Relaxed surfaces of GeSn2S3 (Pnma)

Miller indices refer to the conventional cell with roughly a = 33.0 Å, b = 3.8 Å, c = 4.5 Å. A slab's termination, or an adsorbate's site, needn't be the most stable one. Unless it was free, the lattice is the bulk crystal's, which may come from another functional.

A (100) slab (4 Ge, 12 S and 8 Sn atoms), relaxed in r2SCAN+rVV10 with the first 16 atoms held:
24
Lattice="3.8434 0 0 0 4.4426 0 0 0 44.5753" pbc="T T F"
Ge 0.961 1.594 12.474
S 2.883 0.048 12.734
S 0.961 2.138 14.863
Sn 2.883 3.88 15.273
Sn 0.961 0.522 17.981
S 2.883 2.279 18.335
S 0.961 0.057 20.58
Sn 2.883 2.743 20.934
Sn 0.961 1.658 23.642
S 2.883 4.359 24.052
S 0.961 2.269 26.181
Ge 2.883 3.815 26.441
Ge 0.961 0.627 28.976
S 2.883 2.173 29.236
S 0.961 0.083 31.365
Sn 2.883 2.784 31.775
Sn 0.961 0.516 7.141
S 2.883 2.259 7.576
S 0.961 4.36 9.654
Ge 2.883 2.808 9.935
Sn 0.961 1.729 34.48
S 2.883 4.406 34.848
S 0.961 2.193 37.047
Sn 2.883 3.955 37.414

A (100) slab (4 Ge, 12 S and 8 Sn atoms), relaxed in r2SCAN+rVV10:
24
Lattice="3.8434 0 0 0 4.4426 0 0 0 44.7489" pbc="T T F"
Ge 0.961 1.638 7.211
S 2.883 0.068 7.402
S 0.961 2.148 9.564
Sn 2.883 3.914 9.928
Sn 0.961 0.516 12.656
S 2.883 2.271 13.005
S 0.961 0.05 15.248
Sn 2.883 2.736 15.597
Sn 0.961 1.656 18.307
S 2.883 4.356 18.708
S 0.961 2.268 20.843
Ge 2.883 3.814 21.096
Ge 0.961 0.629 23.653
S 2.883 2.175 23.906
S 0.961 0.087 26.041
Sn 2.883 2.787 26.442
Sn 0.961 1.707 29.152
S 2.883 4.393 29.501
S 0.961 2.172 31.744
Sn 2.883 3.926 32.093
Sn 0.961 0.529 34.821
S 2.883 2.294 35.185
S 0.961 4.374 37.347
Ge 2.883 2.805 37.538

A (100) slab (8 Ge, 24 S and 16 Sn atoms), relaxed in r2SCAN+rVV10 with the first 24 atoms held:
48
Lattice="3.8434 0 0 0 4.4426 0 0 0 77.7525" pbc="T T F"
Ge 0.961 0.627 23.642
S 2.883 2.173 23.902
S 0.961 0.083 26.031
Sn 2.883 2.784 26.441
Sn 0.961 1.7 29.149
S 2.883 4.385 29.503
S 0.961 2.164 31.748
Sn 2.883 3.921 32.101
Sn 0.961 0.563 34.81
S 2.883 2.305 35.219
S 0.961 4.394 37.349
Ge 2.883 2.848 37.609
Ge 0.961 1.594 40.144
S 2.883 0.048 40.404
S 0.961 2.138 42.533
Sn 2.883 3.88 42.943
Sn 0.961 0.522 45.651
S 2.883 2.279 46.005
S 0.961 0.057 48.25
Sn 2.883 2.743 48.603
Sn 0.961 1.658 51.311
S 2.883 4.359 51.721
S 0.961 2.269 53.851
Ge 2.883 3.815 54.111
Ge 0.961 1.638 7.211
S 2.883 0.068 7.402
S 0.961 2.148 9.564
Sn 2.883 3.914 9.928
Sn 0.961 0.516 12.656
S 2.883 2.271 13.005
S 0.961 0.05 15.248
Sn 2.883 2.736 15.597
Sn 0.961 1.656 18.307
S 2.883 4.356 18.708
S 0.961 2.268 20.843
Ge 2.883 3.814 21.096
Ge 0.961 0.629 56.657
S 2.883 2.175 56.909
S 0.961 0.087 59.044
Sn 2.883 2.787 59.446
Sn 0.961 1.707 62.156
S 2.883 4.393 62.504
S 0.961 2.172 64.747
Sn 2.883 3.926 65.097
Sn 0.961 0.529 67.824
S 2.883 2.294 68.189
S 0.961 4.374 70.351
Ge 2.883 2.805 70.542

A (100) slab (8 Ge, 24 S and 16 Sn atoms), relaxed in r2SCAN+rVV10 with the first 24 atoms held:
48
Lattice="3.8434 0 0 0 4.4426 0 0 0 77.5789" pbc="T T F"
Sn 0.961 1.658 23.642
S 2.883 4.359 24.052
S 0.961 2.269 26.181
Ge 2.883 3.815 26.441
Ge 0.961 0.627 28.976
S 2.883 2.173 29.236
S 0.961 0.083 31.365
Sn 2.883 2.784 31.775
Sn 0.961 1.7 34.483
S 2.883 4.385 34.837
S 0.961 2.164 37.082
Sn 2.883 3.921 37.435
Sn 0.961 0.563 40.144
S 2.883 2.305 40.553
S 0.961 4.394 42.683
Ge 2.883 2.848 42.943
Ge 0.961 1.594 45.477
S 2.883 0.048 45.737
S 0.961 2.138 47.867
Sn 2.883 3.88 48.277
Sn 0.961 0.522 50.985
S 2.883 2.279 51.338
S 0.961 0.057 53.584
Sn 2.883 2.743 53.937
Sn 0.961 0.523 7.145
S 2.883 2.267 7.581
S 0.961 4.368 9.658
Ge 2.883 2.815 9.938
Ge 0.961 1.596 12.485
S 2.883 0.052 12.737
S 0.961 2.139 14.872
Sn 2.883 3.882 15.273
Sn 0.961 0.517 17.988
S 2.883 2.273 18.336
S 0.961 0.052 20.583
Sn 2.883 2.738 20.93
Sn 0.961 1.657 56.644
S 2.883 4.357 57.046
S 0.961 2.27 59.182
Ge 2.883 3.815 59.434
Ge 0.961 0.631 61.989
S 2.883 2.177 62.24
S 0.961 0.09 64.376
Sn 2.883 2.789 64.776
Sn 0.961 1.738 67.486
S 2.883 4.415 67.854
S 0.961 2.202 70.052
Sn 2.883 3.964 70.419
